Relaxed structures: Fm-3m HoTe(100) on Fm-3m MgO(100)

1 cell of HoTe(100) on 2 of MgO(100), with [01-1] along [001]; the film is strained by −2.8% and −2.8% in the plane and +0.5% along its normal. The learned potential PET-MAD placed the film on the substrate, for up to three pairs of terminations. DFT then relaxed up to 6 Å on each side of the interface, with the rest of the substrate held and the rest of the film rigid, and the same atoms of each slab alone.

The interface (4 Ho, 18 Mg, 18 O and 4 Te atoms), relaxed in r2SCAN+rVV10:
44
Lattice="2.9591 2.9591 0 -2.9591 2.9591 0 0 0 44.8" pbc="T T F"
O 1.477 1.479 7.105
Mg -0.003 2.959 7.121
Mg 2.956 2.959 7.121
O 1.477 4.438 7.105
Mg 1.477 1.479 9.209
O -0.003 2.958 9.228
O 2.956 2.959 9.228
Mg 1.477 4.439 9.209
O 1.478 1.479 11.321
Mg -0.002 2.959 11.303
Mg 2.957 2.959 11.303
O 1.478 4.438 11.321
O 0 0 13.403
Mg -1.48 1.48 13.403
Mg 1.48 1.48 13.403
O 0 2.959 13.403
Mg 0 0 15.496
O -1.48 1.48 15.496
O 1.48 1.48 15.496
Mg 0 2.959 15.496
O 0 0 17.588
Mg -1.48 1.48 17.588
Mg 1.48 1.48 17.588
O 0 2.959 17.588
Mg -0.003 0.003 19.692
O 1.476 1.483 19.69
Mg -0.004 2.962 19.691
O 1.476 4.441 19.689
O -0.005 0.006 21.79
Mg 1.472 1.488 21.797
O -0.009 2.966 21.788
Mg 1.473 4.443 21.796
Mg -0.007 0.009 23.894
O 1.468 1.496 23.927
Mg -0.015 2.969 23.873
O 1.471 4.441 23.897
Te -1.899 2.589 27.218
Ho 1.058 2.59 28.002
Ho -1.924 2.612 30.317
Te 1.033 2.613 31.013
Te -1.931 2.618 33.551
Ho 1.029 2.617 34.384
Ho -1.933 2.619 36.621
Te 1.027 2.621 37.498

The strained slab of Fm-3m HoTe(100) alone (4 Ho and 4 Te atoms), relaxed in r2SCAN+rVV10:
8
Lattice="2.9591 2.9591 0 -2.9591 2.9591 0 0 0 24" pbc="T T F"
Te -1.999 2.663 6.912
Ho 0.96 2.663 7.723
Ho -1.999 2.664 10.022
Te 0.96 2.664 10.732
Te -2.001 2.674 13.278
Ho 0.959 2.672 14.111
Ho -2.003 2.675 16.348
Te 0.957 2.677 17.225
